Relaxed crystal structures

LuHfO3Br (P21/c), relaxed in r2SCAN:
{"group": "P2_1/c", "cell": {"a": 13.842, "b": 5.222, "c": 5.305, "beta": 93.73}, "sites": [["Hf", "4e", 0.1007, 0.0351, 0.1796], ["Lu", "4e", 0.2644, 0.5193, 0.2147], ["Br", "4e", 0.3854, -0.0135, 0.2311], ["O", "4e", 0.0212, 0.3182, 0.3477], ["O", "4e", 0.1721, 0.7532, 0.4397], ["O", "4e", 0.1957, 0.247, 0.4567]]}

LuHf2O5I (P21/c), relaxed in r2SCAN:
{"group": "P2_1/c", "cell": {"a": 19.832, "b": 5.243, "c": 5.347, "beta": 94.93}, "sites": [["Hf", "4e", 0.0568, 0.959, 0.7732], ["Hf", "4e", 0.1971, 0.0374, 0.1472], ["Lu", "4e", 0.3106, 0.5195, 0.1919], ["I", "4e", 0.4081, 0.9961, 0.2212], ["O", "4e", 0.0127, 0.2427, 0.5198], ["O", "4e", 0.1107, 0.6757, 0.616], ["O", "4e", 0.143, 0.3264, 0.3064], ["O", "4e", 0.2463, 0.7545, 0.4115], ["O", "4e", 0.2635, 0.2471, 0.4311]]}

Lu2HfO4S (R-3m), relaxed in r2SCAN:
{"group": "R-3m", "cell": {"a": 3.665, "c": 28.014}, "sites": [["Hf", "3a", 0, 0, 0], ["S", "3b", 0, 0, 0.5], ["Lu", "6c", 0, 0, 0.2322], ["O", "6c", 0, 0, 0.0793], ["O", "6c", 0, 0, 0.3098]]}

Sc2HfO4S (R-3m), relaxed in r2SCAN:
{"group": "R-3m", "cell": {"a": 3.555, "c": 27.485}, "sites": [["Hf", "3a", 0, 0, 0], ["S", "3b", 0, 0, 0.5], ["Sc", "6c", 0, 0, 0.2315], ["O", "6c", 0, 0, 0.0817], ["O", "6c", 0, 0, 0.3074]]}

Lu2HfO4Se (R-3m), relaxed in r2SCAN:
{"group": "R-3m", "cell": {"a": 3.694, "c": 28.586}, "sites": [["Hf", "3a", 0, 0, 0], ["Se", "3b", 0, 0, 0.5], ["Lu", "6c", 0, 0, 0.2351], ["O", "6c", 0, 0, 0.0773], ["O", "6c", 0, 0, 0.3109]]}
